Relaxed structures from a DFT study of Pt on Ru's site in Ru (P63/mmc)

They can include metastable forms and reference structures, such as a clean host or a free molecule. Learned potentials proposed many of the starting structures, and made any amorphous part.

A periodic cell (PtRu215), relaxed in r2SCAN:
216
Lattice="12.1703 -7.0265 0 0 -14.0531 0 0 0 -17.0541" pbc="T T T"
Ru 8.111 -17.175 -15.988
Ru 10.811 -17.157 -15.988
Ru 4.058 -14.834 -15.988
Ru 6.763 -14.832 -15.988
Ru 9.47 -14.84 -15.988
Pt 0 -12.492 -15.988
Ru 2.724 -12.495 -15.988
Ru 5.401 -12.493 -15.988
Ru 8.114 -12.492 -15.988
Ru 10.816 -12.491 -15.988
Ru 6.762 -10.152 -15.988
Ru 1.359 -10.131 -15.988
Ru 4.059 -10.148 -15.988
Ru 9.469 -10.142 -15.988
Ru 0 -7.806 -15.988
Ru 2.7 -7.813 -15.988
Ru 5.407 -7.806 -15.988
Ru 8.112 -7.808 -15.988
Ru 10.805 -7.823 -15.988
Ru 1.354 -5.464 -15.988
Ru 4.057 -5.465 -15.988
Ru 6.769 -5.466 -15.988
Ru 9.446 -5.468 -15.988
Ru 0 -3.126 -15.988
Ru 2.702 -3.116 -15.988
Ru 5.409 -3.125 -15.988
Ru 1.365 -0.796 -15.988
Ru 9.463 -17.955 -13.854
Ru 5.411 -15.616 -13.857
Ru 8.114 -15.614 -13.855
Ru 10.817 -15.612 -13.853
Ru 4.06 -13.273 -13.853
Ru 6.761 -13.271 -13.858
Ru 9.465 -13.273 -13.858
Ru 2.707 -10.929 -13.854
Ru 5.409 -10.93 -13.855
Ru 8.115 -10.93 -13.858
Ru 10.818 -10.93 -13.855
Ru 1.353 -8.585 -13.853
Ru 4.057 -8.588 -13.855
Ru 6.759 -8.589 -13.857
Ru 9.464 -8.59 -13.853
Ru 0 -6.243 -13.857
Ru 2.705 -6.247 -13.858
Ru 5.409 -6.245 -13.858
Ru 8.111 -6.246 -13.853
Ru 1.352 -3.904 -13.855
Ru 4.056 -3.904 -13.858
Ru 6.761 -3.904 -13.855
Ru 0 -1.564 -13.854
Ru 2.706 -1.564 -13.853
Ru 1.363 -13.279 -13.828
Ru 0 -10.917 -13.828
Ru 10.807 -6.252 -13.828
Ru 8.114 -17.176 -11.725
Ru 10.817 -17.172 -11.722
Ru 4.058 -14.835 -11.725
Ru 6.762 -14.833 -11.725
Ru 9.466 -14.833 -11.724
Ru 0 -12.492 -11.717
Ru 2.708 -12.493 -11.722
Ru 5.41 -12.492 -11.724
Ru 8.114 -12.492 -11.724
Ru 10.817 -12.492 -11.725
Ru 1.353 -10.146 -11.722
Ru 4.057 -10.15 -11.725
Ru 6.762 -10.15 -11.725
Ru 9.465 -10.15 -11.724
Ru 0 -7.806 -11.725
Ru 2.705 -7.806 -11.724
Ru 5.409 -7.807 -11.725
Ru 8.112 -7.808 -11.725
Ru 10.815 -7.81 -11.722
Ru 1.353 -5.465 -11.725
Ru 4.057 -5.465 -11.724
Ru 6.761 -5.465 -11.724
Ru 9.462 -5.466 -11.722
Ru 0 -3.123 -11.725
Ru 2.705 -3.123 -11.724
Ru 5.409 -3.123 -11.725
Ru 1.355 -0.783 -11.722
Ru 9.465 -17.956 -9.594
Ru 5.41 -15.615 -9.593
Ru 8.114 -15.615 -9.593
Ru 10.818 -15.614 -9.592
Ru 1.353 -13.273 -9.592
Ru 4.058 -13.272 -9.592
Ru 6.762 -13.273 -9.592
Ru 9.466 -13.272 -9.592
Ru 0 -10.929 -9.592
Ru 2.705 -10.93 -9.594
Ru 5.409 -10.93 -9.593
Ru 8.113 -10.93 -9.592
Ru 10.818 -10.93 -9.593
Ru 1.353 -8.587 -9.592
Ru 4.057 -8.588 -9.593
Ru 6.761 -8.588 -9.593
Ru 9.466 -8.589 -9.592
Ru 0 -6.245 -9.593
Ru 2.704 -6.245 -9.592
Ru 5.409 -6.246 -9.592
Ru 8.113 -6.246 -9.592
Ru 10.817 -6.246 -9.592
Ru 1.352 -3.904 -9.593
Ru 4.057 -3.904 -9.592
Ru 6.761 -3.904 -9.593
Ru 0 -1.562 -9.594
Ru 2.705 -1.562 -9.592
Ru 8.114 -17.176 -7.461
Ru 10.819 -17.176 -7.461
Ru 4.058 -14.834 -7.461
Ru 6.762 -14.834 -7.461
Ru 9.465 -14.834 -7.461
Ru 0 -12.492 -7.461
Ru 2.704 -12.492 -7.461
Ru 5.409 -12.491 -7.461
Ru 8.114 -12.492 -7.461
Ru 10.818 -12.491 -7.461
Ru 1.352 -10.149 -7.461
Ru 4.056 -10.15 -7.461
Ru 6.761 -10.149 -7.461
Ru 9.466 -10.15 -7.461
Ru 0 -7.806 -7.461
Ru 2.705 -7.807 -7.461
Ru 5.409 -7.808 -7.461
Ru 8.113 -7.808 -7.461
Ru 10.817 -7.807 -7.461
Ru 1.352 -5.465 -7.461
Ru 4.057 -5.465 -7.461
Ru 6.761 -5.465 -7.461
Ru 9.466 -5.466 -7.461
Ru 0 -3.122 -7.461
Ru 2.704 -3.123 -7.461
Ru 5.409 -3.123 -7.461
Ru 1.353 -0.78 -7.461
Ru 9.465 -17.956 -5.329
Ru 5.41 -15.615 -5.33
Ru 8.114 -15.615 -5.329
Ru 10.818 -15.614 -5.33
Ru 1.353 -13.273 -5.331
Ru 4.058 -13.272 -5.33
Ru 6.762 -13.273 -5.33
Ru 9.466 -13.272 -5.33
Ru 0 -10.929 -5.331
Ru 2.705 -10.93 -5.329
Ru 5.409 -10.93 -5.329
Ru 8.113 -10.93 -5.33
Ru 10.818 -10.93 -5.329
Ru 1.353 -8.587 -5.33
Ru 4.057 -8.588 -5.329
Ru 6.761 -8.588 -5.33
Ru 9.466 -8.589 -5.33
Ru 0 -6.245 -5.33
Ru 2.704 -6.245 -5.33
Ru 5.409 -6.246 -5.33
Ru 8.113 -6.246 -5.33
Ru 10.817 -6.246 -5.331
Ru 1.352 -3.904 -5.329
Ru 4.057 -3.904 -5.33
Ru 6.761 -3.904 -5.329
Ru 0 -1.562 -5.329
Ru 2.705 -1.562 -5.33
Ru 8.114 -17.176 -3.198
Ru 10.817 -17.172 -3.201
Ru 4.058 -14.835 -3.198
Ru 6.762 -14.833 -3.198
Ru 9.466 -14.833 -3.198
Ru 0 -12.492 -3.205
Ru 2.708 -12.493 -3.201
Ru 5.41 -12.492 -3.198
Ru 8.114 -12.492 -3.198
Ru 10.817 -12.492 -3.198
Ru 1.353 -10.146 -3.201
Ru 4.057 -10.15 -3.198
Ru 6.762 -10.15 -3.198
Ru 9.465 -10.15 -3.198
Ru 0 -7.806 -3.198
Ru 2.705 -7.806 -3.198
Ru 5.409 -7.807 -3.198
Ru 8.112 -7.808 -3.198
Ru 10.815 -7.81 -3.201
Ru 1.353 -5.465 -3.198
Ru 4.057 -5.465 -3.198
Ru 6.761 -5.465 -3.198
Ru 9.462 -5.466 -3.201
Ru 0 -3.123 -3.198
Ru 2.705 -3.123 -3.198
Ru 5.409 -3.123 -3.198
Ru 1.355 -0.783 -3.201
Ru 9.463 -17.955 -1.068
Ru 5.411 -15.616 -1.066
Ru 8.114 -15.614 -1.067
Ru 10.817 -15.612 -1.069
Ru 1.363 -13.279 -1.094
Ru 4.06 -13.273 -1.069
Ru 6.761 -13.271 -1.065
Ru 9.465 -13.273 -1.065
Ru 0 -10.917 -1.094
Ru 2.707 -10.929 -1.068
Ru 5.409 -10.93 -1.067
Ru 8.115 -10.93 -1.065
Ru 10.818 -10.93 -1.067
Ru 1.353 -8.585 -1.069
Ru 4.057 -8.588 -1.067
Ru 6.759 -8.589 -1.066
Ru 9.464 -8.59 -1.069
Ru 10.807 -6.252 -1.094
Ru 0 -6.243 -1.066
Ru 2.705 -6.247 -1.065
Ru 5.409 -6.245 -1.065
Ru 8.111 -6.246 -1.069
Ru 1.352 -3.904 -1.067
Ru 4.056 -3.904 -1.065
Ru 6.761 -3.904 -1.067
Ru 0 -1.564 -1.068
Ru 2.706 -1.564 -1.069
